Relaxed structures: amorphous In63Si26Al11 oxide

A learned potential made each cell by melting and quenching, and DFT then relaxed it at 0 K.

A cell of the glass, with its volume free (Al4In24O62Si10), relaxed in r2SCAN+rVV10:
100
Lattice="10.8918 0 0 0 10.8918 0 0 0 10.8918" pbc="T T T"
O 5.5 9.603 0.099
O 6.439 5.386 0.163
O 3.785 0.713 0.333
O 9.052 1.01 0.611
Al 0.398 5.793 0.8
O 8.122 8.371 0.806
In 8.097 3.983 1.018
O 4.95 7.159 1.043
In 1.94 0.867 1.239
O 4.115 4.45 1.191
O 0.239 7.512 1.227
Si 2.515 4.291 1.352
O 10.002 4.753 1.447
In 3.615 8.54 1.586
Al 5.404 5.59 1.78
O 1.973 9.744 1.79
O 6.966 0.386 2.036
O 2.084 2.871 2.024
O 1.605 5.331 2.237
O 6.71 4.534 2.483
Al 8.246 8.394 2.533
In 9.134 0.634 2.621
O 4.609 9.941 2.73
O 0.402 0.944 2.858
In 0.167 3.643 2.86
O 9.145 2.76 2.984
In 0.82 8.461 3.035
O 9.619 9.412 3.145
Si 6.093 10.487 3.143
O 8.421 6.851 3.364
O 2.882 7.666 3.402
O 5.038 6.171 3.581
O 7.021 9.193 3.564
Si 1.02 0.622 4.34
O 5.532 0.574 4.297
In 6.942 5.177 4.389
O 0.133 7.037 4.378
O 8.19 0.633 4.516
Si 3.973 7.082 4.474
O 2.425 1.434 4.551
Si 9.487 6.721 4.601
O 1.494 9.959 4.555
In 3.621 10.336 4.603
O 0.442 3.86 4.928
In 8.886 2.488 5.049
O 9.186 5.192 5.095
In 8.653 9.701 5.212
O 4.519 8.452 5.259
O 10.765 1.063 5.377
O 6.998 3.31 5.365
In 2.271 3.317 5.596
O 3.328 6.105 5.653
O 8.931 7.745 5.787
In 5.746 1.786 5.913
O 6.354 6.162 6.089
O 4.179 3.219 6.306
Al 10.308 4.618 6.438
O 4.252 0.253 6.469
O 7.053 9.514 6.84
O 9.578 3.04 6.938
In 4.896 5.098 7.097
O 9.345 10.458 7.142
O 0.954 5.061 7.25
In 2.067 6.801 7.322
In 7.587 7.231 7.343
In 4.967 9.198 7.304
In 10.865 1.095 7.454
O 7.18 1.203 7.474
O 1.633 2.468 7.484
O 2.926 8.691 7.525
O 9.293 5.623 7.611
Si 7.855 10.621 7.811
In 3.345 1.316 8.051
O 6.225 4.018 8.284
O 1.641 10.841 8.285
O 3.395 5.593 8.449
In 8.001 2.927 8.493
O 5.821 7.638 8.476
O 0.804 8.177 8.747
Si 1.952 9.305 8.732
In 1.993 4.068 8.909
O 4.784 10.853 8.877
O 9.596 1.48 9.064
Si 9.313 5.728 9.226
O 7.741 10.168 9.34
O 3.627 2.857 9.414
O 8.403 7.131 9.363
O 8.791 4.329 9.838
O 10.639 6.146 10.023
O 2.975 9.322 10.061
In 5.293 3.819 10.159
O 10.702 10.203 10.342
Si 4.239 10.377 10.319
Si 10.265 0.859 10.426
In 6.469 7.603 10.5
In 10.044 8.307 10.487
O 6.914 2.491 10.599
O 0.683 1.735 10.753
O 1.702 4.679 10.849
In 7.013 0.404 10.886

A cell of the glass, with its volume free (Al4In24O62Si10), relaxed in r2SCAN+rVV10:
100
Lattice="10.8754 0 0 0 10.8754 0 0 0 10.8754" pbc="T T T"
In 4.297 2.443 0.112
O 2.535 3.698 0.224
Si 3.581 8.011 0.232
O 8.286 4.244 0.326
O 2.798 6.493 0.386
In 7.804 9.839 0.402
Si 2.85 10.852 0.588
O 6.26 2.227 0.736
O 10.064 2.208 0.786
O 1.234 10.769 0.752
In 10.261 4.82 1.054
O 7.424 7.947 1.097
O 3.45 9.456 1.05
Si 2.711 5.048 1.19
O 9.677 9.343 1.438
Al 5.332 5.952 1.5
O 3.426 1.166 1.591
O 4.571 7.515 1.595
O 4.157 4.704 1.853
Al 8.932 7.851 1.983
O 6.56 10.445 2.03
O 1.402 5.079 2.115
O 10.059 6.558 2.168
Si 10.082 2.073 2.428
In 6.6 1.57 2.691
In 6.081 8.507 2.706
In 0.298 9.991 2.661
O 6.431 6.246 2.773
O 9.924 3.624 2.896
O 8.777 1.208 2.988
O 0.565 1.316 2.963
O 1.599 8.435 3.1
In 2.706 1.324 3.516
In 0.885 6.532 3.58
O 8.268 8.262 3.621
O 6.778 3.456 3.68
Al 6.969 5.149 3.936
O 5.059 1.462 4.129
O 2.977 3.256 4.106
O 8.55 5.758 4.351
In 2.894 8.667 4.712
O 5.146 8.697 4.663
O 10.554 10.11 4.654
O 3.125 10.675 4.725
O 0.823 4.733 4.812
Si 8.834 7.326 4.821
In 4.972 3.449 4.929
O 2.753 6.598 4.891
In 8.888 0.382 5.012
In 9.763 4.166 4.986
O 10.412 7.407 5.122
Si 1.913 3.638 5.3
O 5.941 5.323 5.359
In 5.074 10.774 5.622
O 1.197 2.326 5.847
O 9.152 2.378 5.794
O 7.091 0.052 6.041
In 5.759 7.284 6.124
O 7.94 7.68 6.142
O 2.982 4.376 6.297
Si 2.696 6.025 6.457
In 0.099 9.133 6.605
O 2.164 9.02 6.673
O 5.833 2.854 6.77
O 9.113 4.964 6.889
O 9.616 10.757 6.997
O 1.285 6.355 7.099
O 4.089 6.523 7.149
In 7.825 3.413 7.236
O 4.145 0.923 7.296
In 10.824 1.688 7.367
O 4.972 9.218 7.606
In 8.802 6.758 7.918
Si 5.142 1.991 8.01
In 7.881 0.071 8.095
O 6.375 7.035 8.187
O 10.376 8.025 8.294
In 2.913 10.131 8.301
O 0.91 0.006 8.417
O 8.93 2.193 8.485
In 4.806 5.297 8.788
Si 5.795 8.46 8.808
O 6.371 1.348 8.862
O 6.926 4.412 8.886
O 2.747 5.214 8.932
O 4.435 3.09 9
O 0.824 2.595 9.088
In 1.227 6.948 9.089
O 7.068 9.375 9.262
Al 1.603 4.055 9.591
O 2.46 8.482 9.811
O 8.465 6.447 9.906
O 3.406 0.529 10.042
O 0.38 5.232 10.144
O 4.88 8.039 10.054
O 8.836 0.325 10.161
In 0.089 0.851 10.188
Si 7.452 5.261 10.211
In 7.981 2.295 10.387
O 5.921 5.537 10.775

A cell of the glass, with its volume free (Al4In24O62Si10), relaxed in r2SCAN+rVV10:
100
Lattice="10.8404 0 0 0 10.8404 0 0 0 10.8404" pbc="T T T"
O 4.025 9.823 0.033
O 10.216 0.626 0.278
O 0.331 8.199 0.266
Al 2.577 2.934 0.488
O 6.808 7.602 0.489
In 4.609 7.793 0.524
In 8.182 10.5 0.547
O 2.918 1.254 0.605
In 10.53 4.317 0.657
O 8.987 5.892 0.678
In 7.306 4.515 0.884
O 2.569 7.189 0.987
O 6.419 2.605 1.207
O 4.75 5.581 1.197
Si 3.567 10.808 1.296
Si 10.236 1.065 1.851
O 2.691 3.679 2.041
O 10.821 2.543 2.111
Si 6.976 7.961 2.103
O 4.854 0.383 2.21
In 1.007 8.84 2.16
O 8.637 0.969 2.261
O 0.596 5.244 2.349
O 7.906 9.294 2.263
O 2.655 9.978 2.291
O 5.397 8.33 2.444
In 2.865 5.675 2.659
O 8.113 4.22 2.774
O 0.021 10.72 2.779
In 9.68 6.164 2.931
O 7.552 6.827 3.087
In 7.35 2.316 3.184
O 10.288 8.081 3.275
In 1.39 3.043 3.591
O 2.19 7.7 3.649
Si 4.519 0.761 3.76
O 3.103 1.571 3.924
In 9.303 9.722 3.976
O 4.395 6.091 4.089
O 5.822 1.492 4.326
In 4.434 8.136 4.298
In 7.505 5.224 4.591
O 2.243 4.551 4.742
O 4.272 10.264 4.724
O 9.565 5.33 4.865
O 0.575 1.823 5.141
In 1.997 0.341 5.21
O 8.234 2.493 5.221
O 6.038 4.027 5.193
Si 1.61 8.086 5.151
O 0.856 9.517 5.196
O 8.719 10.473 5.71
In 4.3 4.853 5.825
O 0.723 6.913 5.776
O 5.788 8.671 5.935
O 7.701 6.809 6.018
O 3.011 8.199 5.997
Al 1.396 5.321 6.053
In 9.692 1.452 6.26
In 6.452 2.276 6.335
Al 4.854 10.136 6.592
O 3.397 0.556 6.773
In 9.602 6.131 6.827
Si 6.491 7.484 6.84
O 4.462 2.999 7.044
O 5.293 6.405 7.05
O 6.231 0.308 7.072
O 0.278 4.701 7.194
O 2.771 5.467 7.228
Si 3.494 1.905 7.716
In 3.57 7.368 7.9
O 9.947 0.046 8.049
O 1.986 2.411 7.988
O 9.825 2.673 8.119
O 4.253 9.368 8.139
In 7.827 10.195 8.15
O 7.081 8.138 8.211
O 7.248 2.734 8.325
O 9.978 7.481 8.32
O 8.526 5.146 8.463
In 1.625 4.362 8.738
Si 8.607 3.546 8.803
In 0.064 9.173 9.042
O 4.194 1.264 9.079
O 1.973 7.84 9.192
O 1.658 10.59 9.217
In 0.293 1.39 9.283
Al 3.428 10.427 9.279
O 4.357 6.513 9.698
In 8.446 7.131 9.77
O 6.939 0.28 9.92
O 8.882 9.215 9.928
In 6.043 2.126 10.02
O 6.014 4.395 10.037
O 3.436 4.006 10.168
O 0.938 5.657 10.264
O 1.02 3.033 10.426
O 8.823 3.398 10.439
Si 4.622 5.097 10.479
Si 1.478 7.151 10.581

A cell of the glass, with its volume free (Al4In24O62Si10), relaxed in r2SCAN+rVV10:
100
Lattice="10.8188 0 0 0 10.8188 0 0 0 10.8188" pbc="T T T"
In 4.5 0.748 0.15
O 2.958 4.63 0.194
In 6.482 7.751 0.186
In 10.569 7.863 0.226
O 10.657 9.905 0.43
Si 6.712 3.531 0.502
O 5.583 4.752 0.647
In 8.726 10.592 0.731
O 8.42 8.382 0.942
In 3.139 8.716 0.929
O 5.079 9.585 0.921
O 9.617 1.729 1.137
O 1.253 2.762 1.155
In 0.857 0.679 1.285
In 10.144 3.892 1.27
O 10.448 6.09 1.369
O 4.343 2.188 1.78
O 7.44 3.488 1.943
In 2.857 3.778 2.109
O 6.8 6.833 2.066
O 2.34 7.241 2.099
O 2.535 10.454 2.106
O 7.325 0.221 2.215
Al 8.352 7.666 2.7
In 5.848 9.704 2.917
In 6.252 5.034 2.985
O 4.055 5.371 3.033
In 8.63 1.663 3.077
O 10.096 8.521 3.144
O 1.305 4.507 3.198
O 10.454 0.328 3.334
O 9.882 3.339 3.341
In 0.306 6.59 3.29
Si 4.652 1.992 3.374
Si 3.294 6.804 3.357
O 8.963 6.297 3.635
O 4.484 7.907 3.64
O 4.774 0.426 3.784
O 5.73 3.061 3.882
O 7.378 8.671 3.879
O 3.147 2.349 3.988
Si 10.603 9.738 4.14
In 2.679 0.011 4.221
Si 0.308 3.797 4.266
O 2.141 6.799 4.509
O 1.284 9.451 4.636
O 7.796 1.323 4.927
O 6.646 5.403 5.008
O 10.793 5.146 5.104
In 5.936 7.431 5.191
O 0.876 2.743 5.385
In 7.659 10.157 5.505
O 5.606 9.499 5.593
O 9.737 9.761 5.584
In 8.813 5.918 5.675
In 6.846 3.074 5.755
O 8.793 3.736 5.989
In 3.037 2.839 6.107
O 2.905 0.61 6.271
In 1.384 6.13 6.334
O 3.226 4.918 6.371
O 5.105 2.216 6.511
O 10.425 7.229 6.45
O 7.678 7.547 6.549
In 10.343 2.955 7.061
Al 10.209 8.821 7.115
In 4.85 10.698 7.078
O 5.178 6.984 7.164
O 7.059 0.031 7.389
Al 3.924 5.901 7.628
O 0.696 4.704 7.795
O 6.744 3.911 7.929
O 0.954 9.258 7.86
O 2.526 6.983 7.962
Al 6.668 7.425 7.962
O 9.071 5.03 8.237
In 2.067 0.466 8.282
O 2.935 2.693 8.264
O 9.053 9.378 8.288
O 0.369 1.751 8.447
O 3.403 9.491 8.357
In 5.071 2.78 8.576
Si 2.187 8.455 8.602
Si 7.66 10.08 8.688
O 4.764 0.756 8.932
Si 7.63 4.802 8.926
Si 10.535 5.343 8.936
O 4.485 4.991 9.028
O 6.6 8.811 9.052
O 7.034 6.285 9.263
O 10.584 6.887 9.26
O 7.66 0.231 9.932
In 1.646 3.009 9.861
O 10.757 4.253 10.121
O 1.865 8.322 10.201
O 7.909 4.083 10.35
O 2.364 0.889 10.387
O 5.924 2.378 10.543
Si 4.319 5.403 10.602
O 4.468 7.009 10.807

A cell of the glass, with its volume free (Al5In23O60Si9), relaxed in r2SCAN+rVV10:
97
Lattice="10.8451 0 0 0 10.8451 0 0 0 10.8451" pbc="T T T"
Si 4.465 3.287 0.154
O 1.929 6.352 0.354
In 1.538 4.326 0.549
O 5.246 1.925 0.643
O 9.736 7.622 0.754
O 9.56 10.74 1.034
In 0.476 1.166 1.142
O 7.776 5.575 1.062
O 4.394 4.299 1.398
O 7.903 2.697 1.503
O 2.356 9.263 1.559
O 5.391 10.494 1.566
In 0.932 7.66 1.786
O 7.613 8.728 1.856
O 2.445 1.232 1.989
O 0.632 3.3 2.051
In 9.431 4.074 2.076
Al 8.322 7.017 2.06
In 5.987 5.162 2.251
Si 6.5 9.745 2.494
In 6.299 1.881 2.591
O 9.593 6.018 2.854
In 3.588 10.559 2.891
O 7.412 0.106 3.127
O 10.679 1.136 3.232
O 10.706 8.633 3.219
In 9.47 10.234 3.166
O 6.961 6.691 3.252
O 1.477 6.289 3.35
O 4.384 6.295 3.389
O 5.408 9.083 3.53
In 1.761 2.267 3.612
O 4.738 1.34 3.8
O 6.312 3.697 3.874
Al 5.546 7.418 3.979
O 9.177 3.477 4.119
O 3 3.909 4.196
Al 2.929 5.703 4.157
In 10.527 6.931 4.417
O 2.349 10.72 4.54
Al 7.718 3.895 4.981
O 8.608 7.814 5.035
In 9.827 1.706 5.133
In 4.526 2.86 5.175
O 9.437 10.518 5.263
O 0.959 2.349 5.549
O 5.944 7.371 5.679
O 2.949 6.441 5.785
O 7.652 5.361 5.911
Si 7.541 6.972 5.907
O 7.754 2.52 6.081
Si 2.62 10.616 6.133
O 0.128 7.416 6.333
O 3.76 9.448 6.504
O 3.545 1.135 6.559
In 9.689 9.077 6.716
Si 1.253 3.108 6.946
O 5.273 3.305 6.988
O 2.596 4.011 7.047
O 1.266 10.368 6.987
In 1.357 5.966 7.136
In 4.234 7.431 7.137
O 7.221 0.159 7.165
O 0.046 4.209 7.178
Si 7.979 1.543 7.379
O 9.646 1.523 7.396
O 7.898 7.643 7.388
In 5.241 10.64 7.493
In 6.57 4.31 8.238
O 5.822 6.282 8.25
O 1.389 2.167 8.26
In 3.696 2.619 8.336
O 5.602 8.739 8.312
O 2.815 6.714 8.578
Si 6.723 7.606 8.563
In 0.347 0.362 8.675
O 8.465 4.942 8.72
O 9.746 9.68 8.735
O 7.678 2.371 8.782
In 9.866 3.428 8.877
O 4.848 1.041 9.059
O 0.324 6.445 9.068
O 5.123 3.855 9.648
Si 1.693 7.029 9.704
O 7.572 7.649 9.925
O 1.608 8.594 10.027
O 10.197 1.792 10.147
In 9.203 6.156 10.184
O 1.526 0.176 10.444
O 3.973 9.885 10.388
O 7.036 10.684 10.381
O 2.901 3.083 10.474
Al 5.27 0.24 10.635
In 8.716 9.3 10.592
In 8.21 1.464 10.746
O 10.331 4.45 10.82
Si 2.467 9.743 10.82

A cell of the glass, with its volume free (Al4In24O62Si10), relaxed in r2SCAN+rVV10:
100
Lattice="10.9138 0 0 0 10.9138 0 0 0 10.9138" pbc="T T T"
In 0.191 3.615 0.021
O 2.485 6.316 0.147
O 2.376 2.513 0.21
In 4.431 7.032 0.429
O 6.006 0.137 0.626
O 6.677 7.21 0.677
O 9.979 6.634 0.797
O 4.552 4.923 0.87
O 8.902 3.723 1.109
O 5.44 2.43 1.185
In 8.055 5.833 1.336
In 6.846 9.174 1.285
O 1.127 4.21 1.741
In 1.044 6.33 1.678
O 4.703 8.612 1.657
O 1.74 0.285 1.773
Si 5.196 3.872 1.878
O 8.823 9.983 1.892
Si 5.816 0.929 2.117
O 1.518 8.428 2.228
In 10.908 10.026 2.217
In 2.47 2.376 2.31
In 3.296 9.866 2.312
O 6.481 4.559 2.538
O 4.235 0.857 2.683
O 7.241 1.687 2.768
O 6.484 10.444 2.939
O 4.058 3.675 3.093
Al 8.24 0.215 3.158
O 9.916 1.047 3.157
In 8.163 3.471 3.254
O 8.614 5.645 3.375
O 0.638 6.308 3.746
O 10.205 3.47 3.896
O 1.427 1.818 4.112
Si 10.708 1.973 4.228
O 7.926 8.226 4.211
In 1.595 7.971 4.421
O 3.244 9.439 4.413
O 0.452 9.837 4.389
In 4.442 5.144 4.51
O 5.942 6.548 4.593
Al 7.686 6.54 4.599
In 10.303 5.27 4.904
O 3.234 6.727 4.917
O 8.482 10.667 4.884
In 2.254 0.152 5.274
O 7.683 3.532 5.287
Si 7.626 9.361 5.286
In 4.689 8.117 5.421
O 6.061 9.679 5.539
O 10.281 1.727 5.782
O 3.799 1.298 5.956
O 8.767 6.199 5.96
O 5.198 4.168 6.145
In 10.222 9.678 6.171
O 0.611 8.006 6.412
Si 6.689 3.506 6.515
O 2.336 3.954 6.75
In 5.31 0.19 6.803
O 8.296 8.971 6.758
O 0.939 0.036 6.88
O 10.798 4.73 6.95
O 6.227 2.068 7.143
Si 10.781 1.224 7.243
In 3.962 2.88 7.238
O 3.638 9.682 7.193
O 5.468 7.519 7.312
Si 1.075 3.943 7.73
O 7.202 4.435 7.776
O 2.473 6.719 7.797
In 9.166 5.623 7.941
Si 1.149 7.627 7.919
O 9.637 0.385 8.006
O 0.613 2.387 8.044
Al 4.108 7.026 8.296
In 6.962 8.67 8.437
O 6.083 10.589 8.633
O 10.692 7.104 8.683
Si 3.151 9.557 8.749
O 1.602 8.971 8.75
O 7.697 6.747 8.973
Al 6.511 5.412 9.092
O 4.457 2.898 9.222
O 1.36 4.445 9.256
O 4.792 5.754 9.283
O 4.068 8.376 9.478
O 3.182 0.026 9.585
O 9.447 4.102 9.553
In 5.667 1.358 9.91
In 9.15 0.311 10.094
O 7.763 1.968 10.142
O 8.198 9.332 10.073
In 3.208 4.325 10.301
In 9.934 8.143 10.343
Si 8.261 3.48 10.51
O 7.02 4.531 10.523
In 1.497 0.613 10.593
O 10.616 1.634 10.704
O 10.86 9.927 10.866
